Relaxed surfaces of Sc2O2Bi (I4/mmm)

Miller indices refer to the conventional cell with roughly a = 3.7 Å, c = 12.6 Å. A slab's termination, or an adsorbate's site, needn't be the most stable one. Unless it was free, the lattice is the bulk crystal's, which may come from another functional.

A (101) slab (8 Bi, 16 O and 16 Sc atoms), relaxed in r2SCAN:
40
Lattice="6.8999 0 0 1.9398 7.0551 0 0 0 28.9698" pbc="T T F"
Bi 8.708 7.01 7.958
O 3.477 0.942 8.266
O 4.663 4.392 8.253
Sc 5.839 6.043 8.587
Sc 4.849 2.402 8.669
Sc 3.203 4.859 9.714
Sc 2.105 1.256 9.754
O 3.432 2.842 10.027
O 4.549 6.333 10.099
Bi 6.95 3.669 10.857
Bi 5.955 0.232 10.974
O 2.521 1.189 11.826
O 3.478 4.737 11.811
Sc 3.881 2.729 12.086
Sc 4.884 6.233 12.149
Sc 1.12 1.596 13.306
Sc 2.081 5.111 13.313
O 2.505 3.105 13.602
O 3.467 6.631 13.606
Bi 4.976 0.518 14.427
Bi 5.914 4.076 14.543
O 1.485 1.489 15.368
O 2.463 5.018 15.363
Sc 2.871 2.999 15.663
Sc 3.849 6.538 15.657
Sc 7.945 5.416 16.82
Sc 7.009 1.865 16.884
O 1.469 3.405 17.144
O 2.452 6.913 17.158
Bi 4.935 4.362 17.996
Bi 3.94 0.925 18.113
O 0.558 1.753 18.942
O 8.28 5.316 18.871
Sc 1.886 3.338 19.216
Sc 2.727 6.79 19.255
Sc 6.041 2.192 20.301
Sc 6.991 5.606 20.383
O 6.227 0.202 20.717
O 7.413 3.652 20.703
Bi 4.122 4.639 21.012

A (219) slab (10 Bi, 20 O and 20 Sc atoms), relaxed in r2SCAN:
50
Lattice="8.1805 0 0 -2.4542 9.7531 0 0 0 25.0939" pbc="T T F"
O -1.053 6.958 7.49
Bi 1.216 2.735 7.786
Sc -0.089 8.729 7.83
O 1.436 7.457 7.938
Sc 0.42 5.749 8.138
O 4.157 8.395 8.343
Bi 6.326 3.608 8.689
Sc 5.606 7.102 8.786
Sc 7.39 0.472 8.951
O -1.634 8.921 9.087
O 0.863 9.573 9.411
Sc 2.525 8.226 9.486
Bi 3.403 5.094 9.922
Sc 4.126 1.685 9.961
O 5.717 0.376 10.104
O 0.017 0.943 10.755
Sc -0.736 9.508 10.858
Sc 0.79 2.86 10.975
Bi -0.101 6.331 11.063
O 2.474 1.618 11.186
O 4.9 2.218 11.766
Sc 6.519 0.971 11.969
Sc 5.753 4.086 12.042
Bi 4.774 7.352 11.957
O 7.364 2.823 12.314
O 1.634 3.48 12.779
Sc 3.246 2.217 13.052
Sc 2.479 5.332 13.125
Bi 1.77 8.704 13.137
O 4.099 4.084 13.328
O 6.524 4.685 13.908
Bi -1.535 9.725 14.031
Sc 0.028 3.443 14.119
Sc -0.9 6.548 14.236
O 0.801 5.36 14.339
O 3.281 5.927 14.99
Sc 4.872 4.618 15.133
Bi 5.596 1.208 15.172
Sc 4.02 7.83 15.607
O 5.681 6.483 15.683
O -0.003 7.135 16.007
Sc 1.608 5.831 16.143
Sc 0.939 8.954 16.308
Bi 2.672 2.694 16.405
O 2.387 7.661 16.751
Sc 0.398 0.554 16.956
O 5.109 8.599 17.156
Bi -0.398 3.568 17.308
Sc -1.547 7.327 17.264
O -0.583 9.098 17.604

A (103) slab (6 Bi, 12 O and 12 Sc atoms), relaxed in r2SCAN:
30
Lattice="3.6584 0 0 -1.8292 8.428 0 0 0 30.1716" pbc="T T F"
O 1.829 2.367 7.403
Sc 0 3.076 8.038
Bi 1.829 6.013 8.078
Sc 1.829 0.463 8.28
O 0 1.201 8.841
O 1.829 0.054 10.267
Sc 0 0.766 10.912
Sc 0 6.502 10.914
Bi 1.829 3.574 10.974
O 1.829 7.253 11.598
O 0 6.051 12.97
Sc 1.829 6.8 13.602
Bi 1.829 1.229 13.753
Sc 0 4.14 13.75
O 1.829 4.884 14.386
O 0 3.725 15.785
Sc 1.829 4.469 16.421
Bi 0 7.38 16.419
Sc 0 1.81 16.57
O 1.829 2.559 17.202
O 0 1.356 18.573
Bi 0 5.035 19.197
Sc 1.829 2.108 19.258
Sc 1.829 7.844 19.259
O 1.829 0.127 19.904
O 1.829 7.408 21.331
Sc 0 8.146 21.892
Bi 0 2.596 22.094
Sc 1.829 5.533 22.133
O 0 6.242 22.769

A (001) slab (4 Bi, 8 O and 8 Sc atoms), relaxed in r2SCAN:
20
Lattice="3.6584 0 0 0 7.3169 0 0 0 27.6932" pbc="T T F"
Bi 0 0 7.488
Sc 1.829 1.656 9.668
Sc 1.829 5.661 9.668
O 1.829 3.658 10.31
O 0 1.798 10.668
O 0 5.519 10.668
O 1.829 0 10.849
Sc 0 3.658 11.454
Sc 0 0 11.745
Bi 1.829 1.936 13.847
Bi 1.829 5.381 13.847
Sc 0 0 15.948
Sc 0 3.658 16.239
O 1.829 0 16.844
O 0 1.798 17.026
O 0 5.519 17.026
O 1.829 3.658 17.383
Sc 1.829 1.656 18.025
Sc 1.829 5.661 18.025
Bi 0 0 20.205

A (217) slab (18 Bi, 36 O and 36 Sc atoms), relaxed in r2SCAN:
90
Lattice="8.6242 0 0 -1.5519 16.2873 0 0 0 25.871" pbc="T T F"
Bi 0.365 0.989 7.568
O 4.336 3.002 7.768
O 3.458 11.222 7.806
Bi -0.311 10.985 8.208
O 4.956 0.563 8.339
Sc 3.211 1.467 8.302
Sc 6.177 2.143 8.341
O 4.186 8.766 8.255
Sc 2.398 9.655 8.286
Sc 5.349 10.41 8.383
Bi 0.953 3.892 8.706
O 5.272 6.094 8.758
O 4.527 14.271 8.779
Sc 4.122 4.507 9.045
Sc 3.318 12.74 9.067
Sc 6.329 13.649 9.53
O 5.977 3.781 9.587
Sc 7.077 5.494 9.57
O 5.132 11.982 9.635
Sc 4.823 7.712 9.841
Sc 4.066 15.84 9.946
Bi 1.009 14.695 9.998
Bi 1.822 6.928 10.125
O 6.661 1.38 10.172
O 5.822 9.538 10.179
O 6.765 7.207 10.631
Sc -0.038 0.809 10.678
Sc -0.85 9.024 10.695
O 5.989 15.307 10.678
Bi 3.282 2.014 11.319
Bi 2.439 10.283 11.274
O 6.664 12.934 11.413
Sc 6.351 2.991 11.451
O 7.398 4.812 11.461
Sc 5.548 11.161 11.467
O 8.24 2.406 11.984
Sc 0.669 4.193 11.994
O 7.436 10.564 11.998
Sc -0.07 12.319 11.983
Bi 3.012 13.496 12.217
Bi 3.905 5.425 12.358
O 0.403 0.018 12.578
Sc 7.079 6.493 12.614
O -0.415 8.205 12.593
Sc 6.357 14.596 12.608
O 0.285 5.8 13.293
Sc 1.403 7.509 13.263
O -0.449 13.9 13.278
Sc 0.681 15.612 13.257
Bi 5.406 0.392 13.513
Bi 4.747 8.609 13.654
Sc 0.018 1.625 13.877
O 1.072 3.411 13.887
Sc -0.795 9.786 13.888
O 0.323 11.541 13.873
O 1.913 1.005 14.41
Sc 2.961 2.827 14.42
Sc 2.211 10.944 14.404
O 1.096 9.171 14.458
Bi 6.03 3.804 14.552
Bi 5.321 11.822 14.597
Sc 0.726 5.009 15.193
O 1.77 6.798 15.193
Sc -0.014 13.081 15.176
O 0.994 14.898 15.239
O 2.651 4.438 15.699
O 1.938 12.567 15.692
Bi 5.937 15.178 15.746
Sc 3.694 6.266 15.925
Bi 6.75 7.41 15.873
Sc 2.937 14.393 16.03
O 2.628 10.123 16.236
Sc 2.235 0.324 16.301
O 3.334 2.037 16.284
Sc 1.43 8.456 16.341
Sc 5.189 1.311 16.826
Sc 4.441 9.365 16.804
O 3.232 7.834 17.092
O 2.488 16.011 17.113
Bi 8.358 1.926 17.165
Sc 3.135 3.675 17.53
O 4.355 5.255 17.532
Sc 2.41 11.695 17.488
Sc 6.101 4.351 17.569
Sc 5.362 12.45 17.585
O 3.574 13.339 17.616
Bi -0.554 11.12 17.663
O 4.975 2.816 18.103
O 4.301 10.883 18.065
Bi 0.322 4.829 18.303

A (102) slab (14 Bi, 28 O and 28 Sc atoms), relaxed in r2SCAN:
70
Lattice="7.3169 0 0 0 14.7378 0 0 0 26.015" pbc="T T F"
O 0.01 10.841 7.419
O 3.652 11.08 7.471
Sc 1.766 11.728 7.978
Sc 5.548 11.687 7.996
Bi 7.307 14.332 7.967
Sc 0.037 9.183 8.683
Sc 3.623 9.274 8.692
Bi 1.859 6.526 8.861
O 1.824 2.89 8.995
O 5.491 2.872 8.993
Bi 5.501 6.389 9.051
O 5.492 10.006 9.061
O 1.822 10.1 9.112
Sc 3.656 3.63 9.531
Sc 7.316 3.675 9.484
Sc 1.763 1.146 10.077
Sc 5.551 1.143 10.088
O 3.656 1.848 10.544
Bi 3.672 12.912 10.625
O 0 1.998 10.659
O 0.007 9.268 10.7
O 3.652 9.284 10.704
Bi 7.291 12.847 10.721
Sc 1.824 10.121 11.222
Sc 5.493 10.09 11.194
Sc 0.017 7.464 11.709
Sc 3.642 7.471 11.727
Bi 5.459 4.703 12.115
O 1.814 0.955 12.177
O 5.501 0.981 12.203
Bi 1.867 4.617 12.228
O 1.827 8.342 12.24
O 5.49 8.318 12.217
Sc 0.007 1.823 12.748
Sc 3.649 1.774 12.671
Sc 1.822 13.926 13.267
Sc 5.498 13.975 13.345
O 3.645 0.031 13.812
O 0.015 0.057 13.838
O 0.002 7.407 13.775
O 3.656 7.432 13.798
Bi 7.279 11.133 13.787
Bi 3.687 11.047 13.9
Sc 1.812 8.285 14.306
Sc 5.504 8.279 14.288
Sc 0.005 5.629 14.793
Sc 3.653 5.66 14.821
Bi 1.855 2.902 15.294
O 1.822 6.482 15.315
O 5.494 6.465 15.311
Bi 5.474 2.838 15.39
O 1.829 13.751 15.356
O 5.49 13.901 15.471
Sc 0.066 14.603 15.938
Sc 3.595 14.607 15.927
Sc 1.83 12.074 16.531
Sc 5.49 12.12 16.484
O 0.007 5.649 16.903
O 3.654 5.743 16.954
Bi 3.645 9.36 16.964
O 0.006 12.859 17.02
O 3.655 12.878 17.022
Bi 7.287 9.223 17.154
Sc 5.523 6.475 17.323
Sc 1.792 6.566 17.332
Bi 1.839 1.418 18.049
Sc 0.064 4.022 18.037
Sc 3.598 4.063 18.019
O 5.494 4.669 18.544
O 1.82 4.909 18.596

A (104) slab (18 Bi, 36 O and 36 Sc atoms), relaxed in r2SCAN:
90
Lattice="7.3169 0 0 0 19.4374 0 0 0 25.7355" pbc="T T F"
Bi 7.301 0.374 7.542
O 1.793 4.924 7.496
O 5.513 4.929 7.492
Sc 1.668 2.963 8.146
Sc 5.637 2.967 8.153
Sc 3.654 5.428 8.219
Sc 7.31 5.649 8.206
O 0.002 13.026 8.414
O 3.664 13.007 8.408
Bi 5.516 8.381 8.543
O 3.653 3.356 8.594
Bi 1.849 8.345 8.562
O 7.313 3.751 8.957
Sc 3.673 11.035 9.127
Sc 7.309 11.054 9.131
Sc 1.84 13.628 9.129
Sc 5.486 13.649 9.111
O 1.835 11.725 9.769
O 5.489 11.763 9.802
Bi 3.669 16.343 9.898
Bi 7.313 16.42 9.86
O 1.797 2.19 10.025
O 5.511 2.204 10.041
Sc 1.706 0.136 10.338
Sc 5.607 0.156 10.327
Sc 3.648 2.744 10.672
Sc 0.001 2.836 10.847
O 3.652 0.652 10.905
O 3.67 10.438 11.068
O 7.311 10.451 11.072
O 0.002 0.808 11.223
Bi 1.919 5.505 11.203
Bi 5.391 5.537 11.174
Sc 3.674 8.394 11.516
Sc 7.303 8.408 11.487
Sc 1.835 11.035 11.783
Sc 5.487 11.07 11.802
Bi 3.604 13.938 12.134
Bi 0.048 14.006 12.069
O 1.826 9.037 12.236
O 5.499 18.792 12.238
O 5.493 9.083 12.289
O 1.816 18.773 12.258
Sc 5.491 16.787 12.624
Sc 1.829 16.785 12.794
Sc 3.658 19.414 12.942
Sc 7.314 19.412 13.111
O 7.311 7.679 13.447
O 3.661 7.724 13.5
O 3.672 17.426 13.478
O 7.306 17.407 13.498
Bi 1.884 2.823 13.601
Bi 5.44 2.755 13.667
Sc 0.001 5.692 13.933
Sc 3.653 5.726 13.953
Sc 1.813 8.368 14.219
Sc 5.502 8.353 14.248
Bi 3.569 11.256 14.533
O 5.486 15.953 14.512
Bi 0.096 11.225 14.561
O 1.817 6.324 14.668
O 5.494 6.31 14.663
O 1.836 16.11 14.83
Sc 5.487 13.926 14.888
Sc 1.839 14.018 15.064
Sc 3.782 16.626 15.398
Sc 7.198 16.606 15.408
O 3.691 14.572 15.71
O 7.293 14.558 15.695
Bi 1.819 0.419 15.838
Bi 5.491 0.341 15.875
O 7.315 4.998 15.934
O 3.653 5.036 15.967
Sc 0.002 3.112 16.624
Sc 3.648 3.134 16.606
Sc 1.815 5.726 16.609
Sc 5.495 5.708 16.604
O 5.491 13.011 16.778
O 1.834 13.406 17.142
Bi 3.639 8.416 17.173
Bi 7.289 8.38 17.192
O 5.486 3.735 17.321
O 1.823 3.755 17.328
Sc 5.494 11.113 17.529
Sc 1.833 11.333 17.517
Sc 3.819 13.799 17.589
Sc 7.167 13.795 17.583
O 3.695 11.837 18.24
O 7.291 11.833 18.243
Bi 5.504 16.388 18.193

A (217) slab (9 Bi, 18 O and 18 Sc atoms), relaxed in r2SCAN with the first 18 atoms held:
45
Lattice="8.1805 0 0 0.8181 8.5853 0 0 0 25.5662" pbc="T T F"
O 1.636 7.294 10.802
Sc 8.181 8.571 10.757
Bi 6.544 3.274 11.107
O 4.09 7.839 11.412
Sc 5.726 6.562 11.457
Sc 4.09 1.077 11.976
O 6.544 8.385 12.021
Bi 3.272 4.365 12.326
O 8.181 0.345 12.631
Sc 2.454 7.654 12.676
O 2.454 0.891 13.24
Sc 0.818 2.168 13.195
Bi 8.181 5.456 13.545
O 4.908 1.437 13.85
Sc 6.544 0.159 13.895
Sc 5.726 3.259 14.414
O 7.362 1.982 14.459
Bi 4.908 6.548 14.764
Bi 7.352 0.423 7.585
O 5.526 4.659 7.683
Sc 6.971 3.389 8.075
O 8.026 5.034 8.259
Sc 6.563 6.4 8.335
Bi 4.524 1.262 8.664
O 2.534 5.803 8.804
Sc 4.03 4.536 9.004
O 4.914 6.291 9.577
Sc 3.271 7.544 9.574
Sc 0.894 5.503 9.922
Bi 1.546 2.422 10.061
O 7.369 6.727 10.179
Sc 3.308 1.245 15.12
O 1.666 2.517 15.157
O 4.105 3.087 15.757
Sc 2.447 4.361 15.975
Bi 1.86 7.646 16.131
O 6.611 3.681 16.204
Sc 8.168 2.324 16.294
Sc 7.553 5.424 16.771
O 0.787 4.084 17.07
Bi 5.758 0.383 17.436
Sc 5.085 3.527 17.496
O 3.539 4.821 17.644
Sc 4.552 6.52 17.707
O 6.049 5.318 18.091
